Relaxed surfaces of Nb5Si3 (I4/mcm)

Miller indices refer to the conventional cell with roughly a = 6.6 Å, c = 11.9 Å. A slab's termination, or an adsorbate's site, needn't be the most stable one. Unless it was free, the lattice is the bulk crystal's, which may come from another functional.

A (213) slab (80 Nb and 48 Si atoms), relaxed in r2SCAN:
128
Lattice="14.7269 0 0 -2.9454 14.8072 0 0 0 24.2339" pbc="T T F"
Nb 11.774 14.505 7.577
Si 6.997 0.679 8.09
Si 10.607 0.667 8.132
Si 5.517 8.082 8.106
Si 9.173 8.066 8.145
Si 8.829 4.158 8.168
Si 7.372 11.57 8.161
Nb 4.524 5.718 8.373
Nb 3.062 13.115 8.357
Si 1.877 1.16 8.488
Si 12.893 1.157 8.549
Nb -0.037 2.981 8.47
Nb -1.49 10.482 8.465
Nb 4.457 0.746 8.604
Nb 1.059 5.931 8.641
Nb 2.964 8.162 8.596
Si 0.375 8.51 8.6
Si 11.46 8.55 8.597
Nb -0.509 13.354 8.648
Nb 6.408 3.281 8.749
Nb 4.945 10.678 8.75
Nb 9.237 13.423 8.726
Nb 11.246 3.195 8.835
Nb 10.664 5.998 8.768
Nb 9.79 10.589 8.833
Nb 7.373 6.326 8.907
Nb 5.894 13.723 8.891
Si 13.203 5.023 9.148
Nb 2.91 3.573 9.223
Nb 1.452 10.945 9.219
Si 11.708 12.445 9.192
Nb 8.817 1.821 9.623
Nb 7.353 9.232 9.607
Nb 13.207 7.468 10.223
Nb 14.704 0.059 10.315
Si 1.485 13.324 10.432
Si 2.96 5.926 10.464
Si 1.114 2.409 10.638
Si 4.76 2.399 10.553
Si -0.364 9.817 10.626
Si 3.298 9.806 10.566
Nb 6.398 0.347 10.748
Nb 11.307 0.36 10.769
Nb 8.819 4.704 10.765
Nb 4.93 7.753 10.77
Nb 9.823 7.761 10.767
Nb 7.356 12.113 10.759
Nb 13.244 2.643 10.87
Nb 11.773 10.046 10.878
Nb 5.397 4.943 11.094
Nb 0.492 4.973 11.095
Nb 1.467 8.028 11.143
Nb -0.987 12.379 11.121
Nb 3.938 12.353 11.082
Nb 2.93 0.616 11.15
Si 10.651 2.83 11.208
Si 7.034 2.874 11.226
Si 9.172 10.233 11.21
Si 5.573 10.275 11.235
Nb 11.784 5.231 11.48
Nb 10.313 12.624 11.506
Si 5.889 14.217 11.548
Si 7.347 6.798 11.587
Nb 2.945 3.506 12.124
Nb 1.473 10.928 12.11
Si 11.798 7.637 12.647
Si 13.256 0.217 12.686
Nb 8.832 1.811 12.728
Nb 7.361 9.203 12.753
Si 9.974 4.202 13.024
Si 13.572 4.159 12.998
Si 8.494 11.604 13.026
Si 12.112 11.56 13.008
Nb 5.405 2.055 13.113
Nb 2.951 6.406 13.091
Nb -0.979 9.492 13.14
Nb 3.926 9.462 13.139
Nb 1.488 13.818 13.084
Nb 0.48 2.081 13.152
Nb 7.373 4.389 13.356
Nb 5.901 11.792 13.364
Nb 11.789 2.322 13.474
Nb -0.512 6.681 13.464
Nb 9.322 6.673 13.467
Nb 10.326 9.73 13.469
Nb -1.98 14.088 13.486
Nb 7.838 14.074 13.465
Si 4.782 4.617 13.608
Si 3.304 12.026 13.596
Si 1.12 4.628 13.667
Si -0.342 12.035 13.681
Si 2.933 1.11 13.802
Si 1.458 8.508 13.77
Nb 4.441 14.375 13.918
Nb 5.938 6.967 14.011
Nb 11.792 5.202 14.627
Nb 10.328 12.613 14.611
Si 7.437 1.989 15.042
Nb 2.967 3.49 15.015
Nb 1.509 10.861 15.01
Si 5.942 9.411 15.086
Nb 13.251 0.711 15.342
Nb 11.772 8.109 15.327
Nb 9.355 3.845 15.401
Nb 7.899 11.239 15.399
Nb 9.908 1.011 15.508
Nb -0.527 3.756 15.484
Nb 8.481 8.436 15.466
Nb -1.99 11.154 15.485
Nb 4.927 1.08 15.586
Si 4.044 5.924 15.634
Si 7.685 5.884 15.637
Nb 1.454 6.273 15.638
Nb 3.359 8.503 15.593
Nb -0.039 13.689 15.63
Si 2.541 13.274 15.746
Si 6.252 13.278 15.685
Nb 5.908 3.953 15.769
Nb 4.455 11.453 15.764
Nb 1.356 1.32 15.876
Nb -0.105 8.716 15.86
Si 11.773 2.864 16.072
Si -1.099 6.353 16.128
Si 9.972 6.369 16.089
Si 10.316 10.276 16.066
Si -2.579 13.756 16.143
Si 8.538 13.767 16.102
Nb 4.426 14.736 16.657

A (213) slab with F added as an adsorbate (1 F, 80 Nb and 48 Si atoms), relaxed in r2SCAN with the first 65 atoms held:
129
Lattice="14.7269 0 0 -2.9454 14.8072 0 0 0 24.2339" pbc="T T F"
Nb 11.774 14.505 6.327
Si 6.997 0.679 6.84
Si 10.607 0.667 6.882
Si 8.829 4.158 6.918
Si 5.517 8.082 6.856
Si 9.173 8.066 6.895
Si 7.372 11.57 6.911
Nb 4.524 5.718 7.123
Nb 3.062 13.115 7.107
Si 1.877 1.16 7.238
Nb -0.037 2.981 7.22
Nb -1.49 10.482 7.215
Si 12.893 1.157 7.299
Nb 2.964 8.162 7.346
Si 11.46 8.55 7.347
Nb 4.457 0.746 7.354
Nb 1.059 5.931 7.391
Si 0.375 8.51 7.35
Nb -0.509 13.354 7.398
Nb 6.408 3.281 7.499
Nb 10.664 5.998 7.518
Nb 4.945 10.678 7.5
Nb 9.237 13.423 7.476
Nb 11.246 3.195 7.585
Nb 9.79 10.589 7.583
Nb 5.894 13.723 7.641
Nb 7.373 6.326 7.657
Si 13.203 5.023 7.898
Si 11.708 12.445 7.942
Nb 2.91 3.573 7.973
Nb 1.452 10.945 7.969
Nb 8.817 1.821 8.373
Nb 7.353 9.232 8.357
Nb 13.207 7.468 8.973
Nb 14.704 0.059 9.065
Si 2.96 5.926 9.214
Si 1.485 13.324 9.182
Si 4.76 2.399 9.303
Si 3.298 9.806 9.316
Si 1.114 2.409 9.388
Si -0.364 9.817 9.376
Nb 6.398 0.347 9.498
Nb 11.307 0.36 9.519
Nb 8.819 4.704 9.515
Nb 4.93 7.753 9.52
Nb 9.823 7.761 9.517
Nb 7.356 12.113 9.509
Nb 13.244 2.643 9.62
Nb 11.773 10.046 9.628
Nb 5.397 4.943 9.844
Nb 0.492 4.973 9.845
Nb 3.938 12.353 9.832
Nb 2.93 0.616 9.9
Nb 1.467 8.028 9.893
Nb -0.987 12.379 9.871
Si 10.651 2.83 9.958
Si 7.034 2.874 9.976
Si 9.172 10.233 9.96
Si 5.573 10.275 9.985
Nb 11.784 5.231 10.23
Si 7.347 6.798 10.337
Nb 10.313 12.624 10.256
Si 5.889 14.217 10.298
Nb 2.945 3.506 10.874
Nb 1.473 10.928 10.86
Si 13.257 0.218 11.438
Si 11.798 7.638 11.396
Nb 8.829 1.808 11.48
Nb 7.361 9.203 11.505
Si 13.571 4.157 11.749
Si 9.974 4.203 11.771
Nb 2.953 6.408 11.841
Si 8.492 11.608 11.776
Si 12.11 11.56 11.759
Nb 1.492 13.817 11.833
Nb 5.414 2.05 11.87
Nb 0.481 2.082 11.904
Nb -0.98 9.492 11.891
Nb 3.927 9.468 11.891
Nb 7.374 4.385 12.109
Nb 5.898 11.8 12.104
Nb 11.786 2.319 12.229
Nb -0.514 6.682 12.212
Nb 9.322 6.672 12.216
Nb 10.323 9.729 12.219
Nb -1.978 14.089 12.237
Nb 7.832 14.083 12.213
Si 3.305 12.032 12.348
Si 1.119 4.631 12.417
Si 4.781 4.615 12.356
Si -0.342 12.037 12.431
Si 1.458 8.512 12.521
Si 2.939 1.11 12.554
Nb 4.425 14.378 12.569
Nb 5.936 6.965 12.765
Nb 11.793 5.203 13.377
Nb 10.326 12.616 13.363
Si 7.434 1.944 13.81
Nb 2.96 3.491 13.763
Si 5.941 9.417 13.835
Nb 1.51 10.873 13.759
Nb 13.248 0.708 14.096
Nb 9.353 3.842 14.144
Nb 11.772 8.11 14.077
Nb 7.89 11.252 14.148
Nb -0.529 3.754 14.233
Nb 8.478 8.44 14.213
Nb -1.994 11.149 14.234
Nb 9.899 1.013 14.3
Nb 3.362 8.501 14.343
Nb 4.92 1.06 14.351
Si 4.043 5.921 14.38
Si 7.688 5.887 14.389
Nb 1.454 6.276 14.388
Si 6.224 13.306 14.396
Nb -0.032 13.685 14.382
Nb 5.92 3.957 14.511
Nb 4.453 11.462 14.519
Si 2.57 13.297 14.503
Nb 1.357 1.318 14.625
Nb -0.104 8.717 14.612
Si 11.77 2.865 14.824
Si 9.972 6.37 14.837
Si 10.309 10.279 14.814
Si 8.525 13.763 14.848
Si -1.099 6.354 14.877
Si -2.578 13.751 14.892
Nb 4.441 14.739 15.574
F 7.443 0.296 17.436

A (213) slab with F added as an adsorbate (1 F, 80 Nb and 48 Si atoms), relaxed in r2SCAN with the first 65 atoms held:
129
Lattice="14.7269 0 0 -2.9454 14.8072 0 0 0 24.2339" pbc="T T F"
Nb 11.774 14.505 6.327
Si 6.997 0.679 6.84
Si 10.607 0.667 6.882
Si 8.829 4.158 6.918
Si 5.517 8.082 6.856
Si 9.173 8.066 6.895
Si 7.372 11.57 6.911
Nb 4.524 5.718 7.123
Nb 3.062 13.115 7.107
Si 1.877 1.16 7.238
Nb -0.037 2.981 7.22
Nb -1.49 10.482 7.215
Si 12.893 1.157 7.299
Nb 2.964 8.162 7.346
Si 11.46 8.55 7.347
Nb 4.457 0.746 7.354
Nb 1.059 5.931 7.391
Si 0.375 8.51 7.35
Nb -0.509 13.354 7.398
Nb 6.408 3.281 7.499
Nb 10.664 5.998 7.518
Nb 4.945 10.678 7.5
Nb 9.237 13.423 7.476
Nb 11.246 3.195 7.585
Nb 9.79 10.589 7.583
Nb 5.894 13.723 7.641
Nb 7.373 6.326 7.657
Si 13.203 5.023 7.898
Si 11.708 12.445 7.942
Nb 2.91 3.573 7.973
Nb 1.452 10.945 7.969
Nb 8.817 1.821 8.373
Nb 7.353 9.232 8.357
Nb 13.207 7.468 8.973
Nb 14.704 0.059 9.065
Si 2.96 5.926 9.214
Si 1.485 13.324 9.182
Si 4.76 2.399 9.303
Si 3.298 9.806 9.316
Si 1.114 2.409 9.388
Si -0.364 9.817 9.376
Nb 6.398 0.347 9.498
Nb 11.307 0.36 9.519
Nb 8.819 4.704 9.515
Nb 4.93 7.753 9.52
Nb 9.823 7.761 9.517
Nb 7.356 12.113 9.509
Nb 13.244 2.643 9.62
Nb 11.773 10.046 9.628
Nb 5.397 4.943 9.844
Nb 0.492 4.973 9.845
Nb 3.938 12.353 9.832
Nb 2.93 0.616 9.9
Nb 1.467 8.028 9.893
Nb -0.987 12.379 9.871
Si 10.651 2.83 9.958
Si 7.034 2.874 9.976
Si 9.172 10.233 9.96
Si 5.573 10.275 9.985
Nb 11.784 5.231 10.23
Si 7.347 6.798 10.337
Nb 10.313 12.624 10.256
Si 5.889 14.217 10.298
Nb 2.945 3.506 10.874
Nb 1.473 10.928 10.86
Si 13.259 0.219 11.434
Si 11.799 7.637 11.394
Nb 8.831 1.809 11.481
Nb 7.362 9.203 11.503
Si 13.567 4.157 11.747
Si 9.976 4.202 11.772
Nb 2.956 6.407 11.837
Si 8.496 11.603 11.775
Si 12.111 11.558 11.757
Nb 1.49 13.814 11.832
Nb 0.484 2.085 11.899
Nb 5.408 2.056 11.883
Nb -0.981 9.491 11.887
Nb 3.929 9.465 11.889
Nb 7.38 4.394 12.101
Nb 5.902 11.789 12.11
Nb 11.787 2.32 12.224
Nb -0.516 6.68 12.212
Nb 9.327 6.674 12.212
Nb 10.325 9.726 12.217
Nb -1.975 14.09 12.234
Nb 7.843 14.072 12.212
Si 3.305 12.021 12.343
Si 1.109 4.638 12.398
Si 4.784 4.623 12.358
Si -0.341 12.034 12.43
Si 1.457 8.504 12.517
Si 2.938 1.111 12.576
Nb 5.946 6.967 12.747
Nb 4.441 14.37 12.664
Nb 11.794 5.201 13.38
Nb 10.332 12.608 13.363
Si 7.441 1.989 13.808
Nb 2.949 3.534 13.762
Si 5.943 9.412 13.839
Nb 1.504 10.853 13.755
Nb 13.264 0.7 14.094
Nb 9.357 3.847 14.145
Nb 11.773 8.104 14.075
Nb 7.903 11.236 14.147
Nb -0.524 3.752 14.228
Nb 8.487 8.438 14.211
Nb -1.99 11.139 14.231
Nb 9.914 1.015 14.253
Nb 4.959 1.022 14.381
Si 7.686 5.907 14.385
Si 4.041 5.979 14.364
Nb 1.452 6.275 14.372
Nb 3.343 8.532 14.351
Si 6.265 13.276 14.412
Nb -0.031 13.7 14.368
Nb 5.929 4.003 14.511
Nb 4.464 11.459 14.511
Si 2.536 13.242 14.491
Nb 1.289 1.337 14.61
Nb -0.101 8.719 14.615
Si 11.776 2.861 14.824
Si 9.972 6.364 14.842
Si 10.321 10.272 14.815
Si -1.093 6.351 14.88
Si -2.568 13.733 14.891
Si 8.542 13.764 14.854
Nb 4.428 14.695 15.402
F 4.365 2.777 15.488

A (213) slab with F added as an adsorbate (1 F, 80 Nb and 48 Si atoms), relaxed in r2SCAN with the first 65 atoms held:
129
Lattice="14.7269 0 0 -2.9454 14.8072 0 0 0 24.2339" pbc="T T F"
Nb 11.774 14.505 6.327
Si 6.997 0.679 6.84
Si 10.607 0.667 6.882
Si 8.829 4.158 6.918
Si 5.517 8.082 6.856
Si 9.173 8.066 6.895
Si 7.372 11.57 6.911
Nb 4.524 5.718 7.123
Nb 3.062 13.115 7.107
Si 1.877 1.16 7.238
Nb -0.037 2.981 7.22
Nb -1.49 10.482 7.215
Si 12.893 1.157 7.299
Nb 2.964 8.162 7.346
Si 11.46 8.55 7.347
Nb 4.457 0.746 7.354
Nb 1.059 5.931 7.391
Si 0.375 8.51 7.35
Nb -0.509 13.354 7.398
Nb 6.408 3.281 7.499
Nb 10.664 5.998 7.518
Nb 4.945 10.678 7.5
Nb 9.237 13.423 7.476
Nb 11.246 3.195 7.585
Nb 9.79 10.589 7.583
Nb 5.894 13.723 7.641
Nb 7.373 6.326 7.657
Si 13.203 5.023 7.898
Si 11.708 12.445 7.942
Nb 2.91 3.573 7.973
Nb 1.452 10.945 7.969
Nb 8.817 1.821 8.373
Nb 7.353 9.232 8.357
Nb 13.207 7.468 8.973
Nb 14.704 0.059 9.065
Si 2.96 5.926 9.214
Si 1.485 13.324 9.182
Si 4.76 2.399 9.303
Si 3.298 9.806 9.316
Si 1.114 2.409 9.388
Si -0.364 9.817 9.376
Nb 6.398 0.347 9.498
Nb 11.307 0.36 9.519
Nb 8.819 4.704 9.515
Nb 4.93 7.753 9.52
Nb 9.823 7.761 9.517
Nb 7.356 12.113 9.509
Nb 13.244 2.643 9.62
Nb 11.773 10.046 9.628
Nb 5.397 4.943 9.844
Nb 0.492 4.973 9.845
Nb 3.938 12.353 9.832
Nb 2.93 0.616 9.9
Nb 1.467 8.028 9.893
Nb -0.987 12.379 9.871
Si 10.651 2.83 9.958
Si 7.034 2.874 9.976
Si 9.172 10.233 9.96
Si 5.573 10.275 9.985
Nb 11.784 5.231 10.23
Si 7.347 6.798 10.337
Nb 10.313 12.624 10.256
Si 5.889 14.217 10.298
Nb 2.945 3.506 10.874
Nb 1.473 10.928 10.86
Si 13.256 0.219 11.434
Si 11.796 7.635 11.394
Nb 8.831 1.81 11.479
Nb 7.364 9.201 11.488
Si 13.573 4.16 11.749
Si 9.974 4.201 11.776
Nb 2.957 6.405 11.838
Si 8.497 11.605 11.771
Si 12.105 11.557 11.757
Nb 1.498 13.821 11.832
Nb 0.479 2.082 11.901
Nb 5.405 2.053 11.864
Nb -0.989 9.484 11.88
Nb 3.926 9.475 11.9
Nb 7.373 4.389 12.106
Nb 5.905 11.794 12.103
Nb 11.787 2.318 12.225
Nb -0.51 6.687 12.209
Nb 9.324 6.675 12.218
Nb 10.321 9.727 12.217
Nb -1.985 14.091 12.234
Nb 7.84 14.073 12.21
Si 1.12 4.632 12.422
Si 4.781 4.611 12.354
Si -0.355 12.047 12.409
Si 3.314 12.021 12.369
Si 1.474 8.505 12.545
Si 2.933 1.106 12.552
Nb 4.438 14.37 12.669
Nb 5.936 6.959 12.76
Nb 11.796 5.2 13.38
Nb 10.326 12.614 13.364
Si 5.973 9.43 13.749
Nb 1.45 10.892 13.717
Si 7.435 1.983 13.8
Nb 2.963 3.486 13.765
Nb 13.249 0.71 14.093
Nb 11.776 8.105 14.074
Nb 7.902 11.236 14.136
Nb -0.533 3.743 14.232
Nb 9.352 3.842 14.152
Nb 8.483 8.435 14.218
Nb -1.99 11.149 14.228
Nb 9.906 1.009 14.259
Nb 4.926 1.076 14.339
Si 4.042 5.917 14.373
Si 7.688 5.883 14.387
Nb 1.46 6.3 14.38
Nb 3.388 8.482 14.423
Si 6.25 13.278 14.403
Nb -0.041 13.687 14.372
Nb 5.915 3.96 14.516
Si 2.531 13.264 14.486
Nb 1.354 1.322 14.628
Nb -0.145 8.745 14.594
Nb 4.446 11.423 14.602
Si 11.769 2.86 14.824
Si 9.975 6.367 14.839
Si 10.315 10.277 14.813
Si -1.09 6.349 14.875
Si -2.576 13.752 14.892
Si 8.532 13.759 14.851
Nb 4.42 14.712 15.402
F 3.653 9.948 15.933
